Relaxed point defects in BaMgO2 (P3121)

Each is one defect in a periodic cell, named by the atoms that it adds and removes. Nearby atoms may have rearranged, and its site needn't be the most stable one. Unless it was free, the lattice is the bulk crystal's, which may come from another functional.

One interstitial Au atom (AuBa18Mg18O36, charge +3), loosely relaxed in r2SCAN:
73
Lattice="8.8516 5.1105 0 0 10.2209 0 0 0 13.5069" pbc="T T T"
Mg 4.585 7.967 0.008
O 6.679 4.385 0.826
O 1.031 4.425 0.882
O 3.692 9.431 0.943
Au 2.946 5.121 1.128
Ba 7.899 6.76 1.123
Ba 1.537 7.567 1.108
Ba 4.908 11.94 1.126
O 7.699 11.736 1.292
O 1.706 1.522 1.424
O 4.508 6.428 1.362
Mg 8.512 10.234 2.238
Mg 5.524 5.02 2.263
Mg 2.555 10.294 2.343
O 7.676 8.68 3.056
O 4.764 3.508 3.183
O 1.597 8.885 3.28
Ba 4.923 8.445 3.382
Ba 1.944 3.304 3.508
Ba 7.773 13.512 3.474
O 0.797 5.848 3.636
O 6.721 5.814 3.591
O 3.829 10.873 3.68
Mg 1.711 7.303 4.506
Mg 7.623 7.281 4.478
Mg 4.681 12.336 4.565
O 3.449 7.321 5.341
O 0.461 2.212 5.425
O 6.397 12.373 5.434
Ba 4.994 5.115 5.622
Ba 7.985 10.205 5.643
Ba 2.027 10.209 5.67
O 6.373 8.031 5.822
O 3.42 2.894 5.889
O 0.489 7.969 5.915
Mg 4.657 8.049 6.722
Mg 1.709 2.918 6.801
Mg 7.619 13.138 6.782
O 6.729 4.419 7.595
O 3.777 9.512 7.616
O 0.809 4.392 7.674
Ba 1.944 6.856 7.878
Ba 7.816 6.905 7.875
Ba 4.901 11.957 7.87
O 4.636 6.608 8.087
O 7.582 11.711 8.14
O 1.655 1.498 8.16
Mg 5.469 5.094 8.951
Mg 2.515 10.197 8.966
Mg 8.397 10.21 9.03
O 1.728 8.669 9.844
O 4.651 3.591 9.868
O 7.569 8.707 9.93
Ba 1.928 3.34 10.135
Ba 4.878 8.417 10.106
Ba 7.851 13.57 10.087
O 6.707 5.819 10.319
O 3.779 10.878 10.32
O 0.771 5.795 10.413
Mg 1.666 7.285 11.248
Mg 4.68 12.338 11.195
Mg 7.592 7.253 11.273
O 3.374 7.33 12.13
O 6.377 12.331 12.069
O 0.463 2.2 12.16
Ba 5.029 5.088 12.244
Ba 2.111 10.263 12.278
Ba 7.916 10.174 12.374
O 0.357 8.196 12.467
O 3.437 2.748 12.578
O 6.345 7.908 12.688
Mg 7.515 13.154 13.405
Mg 1.744 2.84 13.493

One interstitial Au atom (AuBa18Mg18O36, charge +1), relaxed in r2SCAN:
73
Lattice="8.8516 5.1105 0 0 10.2209 0 0 0 13.5069" pbc="T T T"
Mg 4.588 7.971 0
O 6.683 4.389 0.805
O 1.015 4.409 0.887
O 3.694 9.429 0.95
Au 2.927 5.136 1.117
Ba 7.898 6.77 1.124
Ba 1.53 7.582 1.125
Ba 4.905 11.948 1.122
O 7.69 11.738 1.298
O 1.717 1.52 1.441
O 4.515 6.428 1.351
Mg 8.505 10.235 2.245
Mg 5.523 5.006 2.252
Mg 2.566 10.292 2.359
O 7.645 8.682 3.037
O 4.744 3.495 3.154
O 1.577 8.892 3.277
Ba 4.92 8.418 3.386
Ba 1.947 3.318 3.518
Ba 7.755 13.511 3.498
O 6.723 5.802 3.586
O 0.784 5.861 3.644
O 3.855 10.847 3.696
Mg 1.696 7.316 4.524
Mg 7.62 7.284 4.473
Mg 4.676 12.347 4.559
O 3.448 7.293 5.329
O 0.464 2.205 5.405
O 6.39 12.375 5.436
Ba 5.003 5.103 5.626
Ba 2.022 10.21 5.673
Ba 7.961 10.204 5.661
O 6.375 8.024 5.826
O 3.418 2.908 5.887
O 0.484 7.993 5.933
Mg 4.652 8.038 6.716
Mg 1.699 2.915 6.794
Mg 7.613 13.127 6.797
O 6.733 4.429 7.591
O 3.786 9.521 7.593
O 0.812 4.399 7.66
Ba 1.954 6.839 7.877
Ba 7.825 6.893 7.877
Ba 4.899 11.958 7.877
O 4.637 6.607 8.092
O 1.652 1.495 8.161
O 7.566 11.703 8.162
Mg 5.479 5.096 8.957
Mg 2.529 10.193 8.957
Mg 8.418 10.211 9.038
O 1.686 8.688 9.82
O 4.626 3.603 9.864
O 7.57 8.711 9.929
Ba 1.934 3.334 10.127
Ba 4.891 8.432 10.09
Ba 7.853 13.578 10.081
O 6.71 5.809 10.347
O 3.791 10.874 10.32
O 0.813 5.772 10.425
Mg 1.67 7.3 11.229
Mg 4.672 12.346 11.194
Mg 7.586 7.261 11.281
O 3.386 7.364 12.106
O 6.379 12.309 12.064
O 0.466 2.18 12.166
Ba 5.013 5.086 12.237
Ba 2.132 10.26 12.257
Ba 7.957 10.172 12.366
O 0.365 8.192 12.478
O 3.451 2.753 12.596
O 6.364 7.939 12.716
Mg 7.511 13.147 13.397
Mg 1.753 2.827 13.498

One interstitial Au atom (AuBa18Mg18O36, charge -1), relaxed in r2SCAN:
73
Lattice="8.8516 5.1105 0 0 10.2209 0 0 0 13.5069" pbc="T T T"
Mg 4.657 8.094 0
O 0.393 4.259 0.753
O 6.756 4.49 0.824
O 3.683 9.556 0.856
Au 3.241 4.598 1.122
Ba 7.771 6.984 1.124
Ba 1.793 7.154 1.123
Ba 4.845 12.049 1.124
O 1.588 1.509 1.421
O 7.575 11.803 1.393
O 4.965 6.9 1.487
Mg 5.524 5.157 2.247
Mg 8.372 10.235 2.243
Mg 2.486 10.264 2.263
O 1.665 8.768 3.19
O 4.937 3.551 3.278
O 7.573 8.769 3.25
Ba 4.897 8.531 3.432
Ba 7.765 13.558 3.433
Ba 1.872 3.277 3.472
O 0.794 5.813 3.599
O 3.713 10.958 3.638
O 6.783 5.785 3.678
Mg 1.695 7.27 4.492
Mg 7.592 7.281 4.547
Mg 4.68 12.35 4.559
O 3.424 7.263 5.364
O 0.455 2.165 5.456
O 6.383 12.27 5.47
Ba 5.004 5.096 5.585
Ba 2.01 10.193 5.625
Ba 7.982 10.194 5.633
O 3.427 2.884 5.904
O 0.477 7.977 5.898
O 6.376 8.007 5.929
Mg 4.635 8.004 6.748
Mg 1.716 2.903 6.804
Mg 7.608 13.105 6.779
O 0.849 4.423 7.619
O 6.726 4.406 7.576
O 3.738 9.509 7.553
Ba 1.945 6.855 7.875
Ba 7.842 6.863 7.877
Ba 4.913 11.935 7.876
O 4.598 6.587 8.131
O 1.674 1.488 8.178
O 7.602 11.738 8.2
Mg 5.479 5.076 8.949
Mg 2.551 10.185 8.976
Mg 8.457 10.208 9.005
O 4.641 3.584 9.849
O 7.582 8.701 9.822
O 1.704 8.685 9.856
Ba 4.889 8.407 10.117
Ba 7.874 13.58 10.13
Ba 1.94 3.329 10.167
O 6.747 5.799 10.299
O 3.886 10.828 10.285
O 0.851 5.776 10.388
Mg 7.6 7.288 11.207
Mg 4.668 12.344 11.194
Mg 1.709 7.277 11.26
O 0.448 2.126 12.074
O 6.355 12.488 12.116
O 3.421 7.328 12.156
Ba 5.086 5.127 12.287
Ba 7.872 10.25 12.323
Ba 2.084 10.278 12.319
O 3.305 2.611 12.473
O 6.322 8.055 12.5
O 0.429 8.047 12.567
Mg 1.62 2.905 13.502
Mg 7.574 13.195 13.494

One interstitial Au atom (AuBa18Mg18O36, atomic moments summing to 0.8 μB), relaxed in r2SCAN:
73
Lattice="8.8516 5.1105 0 0 10.2209 0 0 0 13.5069" pbc="T T T"
O 0.679 4.376 0.799
O 6.768 4.476 0.833
O 3.7 9.518 0.874
Au 3.23 4.617 1.12
Ba 7.809 6.918 1.125
Ba 1.771 7.172 1.123
Ba 4.884 11.985 1.123
O 1.593 1.488 1.412
O 4.723 6.711 1.444
O 7.607 11.772 1.374
Mg 5.547 5.112 2.254
Mg 2.495 10.249 2.274
Mg 8.424 10.234 2.252
O 4.807 3.556 3.202
O 7.588 8.731 3.161
O 1.648 8.763 3.189
Ba 4.886 8.484 3.411
Ba 7.795 13.551 3.435
Ba 1.875 3.272 3.494
O 0.802 5.804 3.632
O 3.745 10.921 3.639
O 6.759 5.792 3.65
Mg 1.696 7.274 4.508
Mg 7.59 7.286 4.525
Mg 4.662 12.358 4.541
O 0.449 2.172 5.437
O 3.429 7.292 5.364
O 6.379 12.342 5.423
Ba 4.99 5.104 5.602
Ba 2.019 10.194 5.642
Ba 7.956 10.21 5.642
O 3.412 2.893 5.887
O 0.474 7.991 5.9
O 6.369 8.026 5.889
Mg 4.641 8.027 6.747
Mg 1.7 2.913 6.795
Mg 7.6 13.127 6.771
O 0.826 4.422 7.625
O 6.718 4.419 7.581
O 3.758 9.526 7.586
Ba 1.944 6.857 7.876
Ba 7.833 6.878 7.876
Ba 4.897 11.962 7.876
O 4.611 6.606 8.126
O 1.667 1.503 8.171
O 7.576 11.73 8.168
Mg 5.479 5.094 8.957
Mg 2.536 10.204 8.983
Mg 8.432 10.216 9.006
O 4.64 3.601 9.865
O 1.694 8.695 9.852
O 7.569 8.717 9.862
Ba 1.94 3.344 10.15
Ba 4.887 8.439 10.11
Ba 7.869 13.573 10.111
O 6.745 5.807 10.317
O 3.826 10.867 10.332
O 0.823 5.787 10.389
Mg 1.705 7.279 11.244
Mg 7.597 7.291 11.228
Mg 4.671 12.363 11.212
O 0.454 2.151 12.102
O 3.424 7.319 12.123
O 6.372 12.44 12.117
Ba 5.087 5.125 12.262
Ba 2.075 10.247 12.319
Ba 7.921 10.234 12.343
O 3.366 2.727 12.549
O 6.349 8.018 12.591
O 0.439 8.063 12.566
Mg 1.649 2.86 13.496
Mg 4.631 8.046 13.499
Mg 7.581 13.184 13.482
